Relaxed surfaces of AuLiAl2 (Fm-3m)

Miller indices refer to the conventional cell with roughly a = 6.2 Å. A slab's termination, or an adsorbate's site, needn't be the most stable one. Unless it was free, the lattice is the bulk crystal's, which may come from another functional.

A (110) slab (14 Al, 7 Au and 7 Li atoms), relaxed in r2SCAN:
28
Lattice="4.3835 0 0 0 6.1992 0 0 0 27.3706" pbc="T T F"
Li 0 3.1 5.912
Al 2.192 1.572 7.05
Al 2.192 4.628 7.05
Au 0 0 7.23
Al 0 1.634 9.172
Al 0 4.566 9.172
Li 2.192 0 9.272
Au 2.192 3.1 9.425
Li 0 3.1 11.442
Au 0 0 11.5
Al 2.192 1.526 11.496
Al 2.192 4.673 11.496
Li 2.192 0 13.685
Al 0 1.56 13.685
Au 2.192 3.1 13.685
Al 0 4.639 13.685
Au 0 0 15.87
Al 2.192 1.526 15.874
Li 0 3.1 15.929
Al 2.192 4.673 15.874
Au 2.192 3.1 17.946
Li 2.192 0 18.099
Al 0 1.634 18.198
Al 0 4.566 18.198
Au 0 0 20.14
Al 2.192 1.572 20.321
Al 2.192 4.628 20.321
Li 0 3.1 21.458

A (100) slab (20 Al, 10 Au and 10 Li atoms), relaxed in r2SCAN:
40
Lattice="4.3835 0 0 0 8.7671 0 0 0 29.7181" pbc="T T F"
Li 2.192 4.964 7.166
Al 0 6.489 7.332
Al 2.192 7.917 7.57
Li 2.192 2.149 8.224
Au 0 4.382 8.816
Au 0 8.748 8.823
Al 0 2.195 10.121
Al 2.192 4.417 10.08
Al 2.192 0.031 10.24
Al 0 6.552 10.188
Li 0 4.354 11.699
Li 0 0.007 11.762
Au 2.192 2.199 11.818
Au 2.192 6.586 11.826
Al 2.192 0.005 13.325
Al 0 2.204 13.307
Al 2.192 4.384 13.294
Al 0 6.564 13.306
Au 0 0 14.859
Li 2.192 2.206 14.865
Au 0 4.384 14.859
Li 2.192 6.561 14.853
Al 0 2.203 16.412
Al 2.192 4.383 16.424
Al 0 6.563 16.411
Al 2.192 8.762 16.393
Au 2.192 2.181 17.892
Au 2.192 6.568 17.9
Li 0 4.413 18.019
Li 0 8.76 17.956
Al 0 2.215 19.53
Al 2.192 8.736 19.478
Al 2.192 4.35 19.638
Al 0 6.572 19.597
Au 0 0.019 20.895
Au 0 4.385 20.902
Li 2.192 6.618 21.494
Al 2.192 0.85 22.148
Al 0 2.278 22.386
Li 2.192 3.804 22.553

A (210) slab (32 Al, 16 Au and 16 Li atoms), relaxed in r2SCAN:
64
Lattice="7.5925 0 0 -2.5308 11.3182 0 0 0 25.3095" pbc="T T F"
Li 4.459 4.675 6.614
Al 6.125 2.528 7.327
Al -0.368 5.007 7.314
Li 1.329 7.21 7.419
Li 3.083 11.178 7.427
Li 0.058 10.24 7.508
Au 3.604 1.911 8.017
Au -1.357 7.273 8.052
Al 1 1.16 8.238
Al 2.33 4.219 8.384
Al 5.101 9.601 8.503
Al 3.764 6.712 8.581
Au 2.584 9.033 9.232
Au -0.011 3.404 9.421
Al 3.859 0.005 9.76
Al 0.072 8.483 9.774
Al 5.04 2.87 9.886
Al 6.303 5.615 9.948
Li 2.41 2.301 10.414
Li 5.048 7.93 10.603
Au -1.178 10.736 10.644
Au 3.797 5.068 10.74
Al 3.83 10.279 11.126
Al -0.049 1.589 11.188
Al 2.464 7.293 11.189
Al 1.281 4.635 11.25
Li 1.279 9.636 11.915
Au 5.081 1.119 11.985
Li 6.354 3.919 11.992
Au -0.012 6.808 12.023
Al 2.571 0.642 12.629
Al -1.272 9.037 12.632
Al 3.756 3.319 12.681
Al 5.068 6.242 12.678
Li 7.565 0.043 13.318
Au 1.246 2.843 13.325
Au 3.808 8.471 13.286
Li 2.518 5.643 13.395
Al 6.376 2.373 14.122
Al 1.332 7.987 14.121
Al 2.515 10.644 14.059
Al -0.033 5.001 14.183
Au -0.001 10.212 14.569
Au 4.974 4.544 14.665
Li -1.252 7.35 14.706
Li 3.917 1.661 14.896
Al 1.287 1.091 15.423
Al 5.086 9.665 15.361
Al 2.468 3.956 15.549
Al 3.724 6.797 15.535
Au 6.338 0.557 15.889
Au 1.212 6.246 16.077
Al 0.032 8.568 16.729
Al 6.288 5.679 16.807
Al 1.466 11.06 16.925
Al 5.327 2.801 17.072
Au 2.723 2.05 17.292
Au 5.153 8.007 17.258
Li 3.739 5.04 17.802
Li 0.714 4.101 17.882
Li 2.468 8.07 17.89
Al 0.202 1.433 17.982
Al 4.165 10.272 17.996
Li -0.662 10.605 18.696

A (331) slab (32 Al, 16 Au and 16 Li atoms), relaxed in r2SCAN:
64
Lattice="8.7671 0 0 2.1918 9.5537 0 0 0 25.5976" pbc="T T F"
Li 4.141 2.897 6.982
Al 2.144 0.964 7.055
Li 2.201 6.392 7.335
Li 6.555 6.38 7.291
Al 6.498 1.28 7.469
Au 10.922 9.401 8.013
Au 6.528 9.494 7.961
Al 8.886 2.465 8.188
Al 4.37 7.96 8.266
Al 8.736 8.024 8.252
Al 4.402 5.168 8.804
Al 8.782 5.261 8.796
Au 6.589 3.569 9.049
Au 2.248 3.642 9.231
Al 4.418 2.043 9.546
Li 1.874 0.833 9.798
Li 7.045 0.789 9.988
Al 6.569 8.535 10.29
Al 2.243 8.401 10.351
Li 8.735 3.472 10.797
Al 6.654 5.51 10.824
Au 4.423 6.967 10.799
Au 8.75 7.109 10.82
Al 2.123 5.561 10.945
Li 4.394 4.146 11.33
Al 2.227 2.545 11.758
Al 6.531 2.506 11.869
Au 4.351 1.006 12.073
Au 8.798 0.974 12.162
Al 4.383 9.07 12.345
Al 8.764 9.187 12.465
Li 6.614 7.515 12.724
Li 2.153 7.569 12.874
Al 8.77 5.898 13.132
Al 4.384 6.015 13.252
Au 6.544 4.557 13.436
Au 2.225 4.526 13.524
Al 8.811 3.025 13.729
Al 4.348 2.986 13.84
Li 2.181 1.385 14.268
Al 6.644 9.524 14.653
Al 8.688 0.021 14.773
Li 6.607 2.059 14.801
Au 8.784 7.976 14.777
Au 4.344 8.118 14.799
Al 6.524 6.683 15.247
Al 2.198 6.55 15.308
Li 8.297 4.742 15.61
Li 4.701 4.698 15.8
Al 2.157 3.488 16.052
Au 4.328 1.889 16.366
Au 8.753 1.962 16.549
Al 6.561 0.27 16.801
Al 2.173 0.363 16.794
Al 4.397 7.124 17.331
Al 8.798 7.061 17.346
Al 6.457 3.066 17.409
Au 2.24 5.591 17.636
Au 6.612 5.683 17.585
Al 8.845 4.251 18.129
Li 2.212 8.705 18.306
Li 6.566 8.693 18.262
Al 4.431 4.567 18.543
Li 2.434 2.634 18.615
